Relaxed structures: Ag(111) on N-ended TaN(10−12) (tungsten carbide structure)

The metal film is strained to fit the substrate, and the learned potential PET-MAD placed it. DFT then relaxed the substrate's upper half and the film's two nearest planes, with the rest of the film rigid.

The substrate's slab alone (35 N and 35 Ta atoms), relaxed in r2SCAN+rVV10:
70
Lattice="5.2145 2.6183 0 -6.5735 13.0915 0 0 0 28.1877" pbc="T T F"
Ta -1.208 2.67 5.5
Ta -2.522 5.289 5.5
Ta -3.837 7.907 5.5
Ta -5.152 10.525 5.5
Ta -6.466 13.143 5.5
N 0.755 2.019 6.297
N -0.56 4.637 6.297
N -1.874 7.255 6.297
N -3.189 9.873 6.297
N -4.504 12.492 6.297
Ta 2.724 3.007 6.587
Ta 1.409 5.625 6.587
Ta 0.094 8.243 6.587
Ta -1.221 10.862 6.587
Ta -2.535 13.48 6.587
N 4.684 2.351 7.479
N 3.369 4.969 7.479
N 2.054 7.588 7.479
N 0.739 10.206 7.479
N -0.575 12.824 7.479
Ta 1.413 0.71 7.897
Ta 0.098 3.328 7.897
Ta -1.216 5.946 7.897
Ta -2.531 8.565 7.897
Ta -3.846 11.183 7.897
N 2.048 2.667 8.696
N 0.733 5.286 8.696
N -0.582 7.904 8.696
N -1.897 10.522 8.696
N -3.211 13.14 8.696
Ta 3.988 3.642 9.161
Ta 2.674 6.26 9.161
Ta 1.359 8.879 9.161
Ta 0.044 11.497 9.161
Ta -1.27 14.115 9.161
N 0.715 0.359 10.014
N -0.6 2.977 10.014
N -1.915 5.596 10.014
N -3.229 8.214 10.014
N -4.544 10.832 10.014
Ta 2.659 1.335 10.377
Ta 1.344 3.953 10.377
Ta 0.029 6.572 10.377
Ta -1.286 9.19 10.377
Ta -2.6 11.808 10.377
N 3.283 3.288 11.141
N 1.968 5.906 11.141
N 0.654 8.525 11.141
N -0.661 11.143 11.141
N -1.976 13.761 11.141
Ta 0.067 1.673 11.768
Ta -1.248 4.292 11.768
Ta -2.562 6.91 11.768
Ta -3.877 9.528 11.768
Ta -5.192 12.146 11.768
N 1.993 1.001 12.374
N 0.678 3.619 12.374
N -0.637 6.238 12.374
N -1.952 8.856 12.374
N -3.266 11.474 12.374
Ta 3.862 1.94 12.882
Ta 2.547 4.559 12.882
Ta 1.233 7.177 12.882
Ta -0.082 9.795 12.882
Ta -1.397 12.413 12.882
N 4.077 3.687 13.641
N 2.762 6.306 13.641
N 1.448 8.924 13.641
N 0.133 11.542 13.641
N -1.182 14.161 13.641

The strained film alone (48 Ag atoms), relaxed in r2SCAN+rVV10:
48
Lattice="5.2145 2.6183 0 -6.5735 13.0915 0 0 0 28.1877" pbc="T T F"
Ag 2.015 1.014 15.916
Ag 4.622 2.324 15.916
Ag -0.385 2.542 15.916
Ag 2.223 3.851 15.916
Ag -0.176 5.378 15.916
Ag 2.431 6.687 15.916
Ag -2.576 6.906 15.916
Ag 0.032 8.215 15.916
Ag -2.368 9.742 15.916
Ag 0.24 11.051 15.916
Ag -4.767 11.269 15.916
Ag -2.16 12.579 15.916
Ag 0.368 1.044 18.27
Ag 2.976 2.353 18.27
Ag 0.576 3.881 18.27
Ag 3.184 5.19 18.27
Ag -1.823 5.408 18.27
Ag 0.784 6.717 18.27
Ag -1.615 8.245 18.27
Ag 0.992 9.554 18.27
Ag -4.014 9.772 18.27
Ag -1.407 11.081 18.27
Ag -3.806 12.608 18.27
Ag -1.199 13.917 18.27
Ag 1.34 2.363 20.623
Ag 3.947 3.672 20.623
Ag -1.059 3.891 20.623
Ag 1.548 5.2 20.623
Ag -0.851 6.727 20.623
Ag 1.756 8.036 20.623
Ag -3.25 8.254 20.623
Ag -0.643 9.563 20.623
Ag -3.042 11.091 20.623
Ag -0.435 12.4 20.623
Ag -5.442 12.618 20.623
Ag -2.834 13.927 20.623
Ag -0.329 2.436 22.976
Ag 2.278 3.745 22.976
Ag -0.121 5.272 22.976
Ag 2.486 6.582 22.976
Ag -2.52 6.8 22.976
Ag 0.087 8.109 22.976
Ag -2.312 9.636 22.976
Ag 0.295 10.945 22.976
Ag -4.711 11.164 22.976
Ag -2.104 12.473 22.976
Ag -4.503 14 22.976
Ag -1.896 15.309 22.976
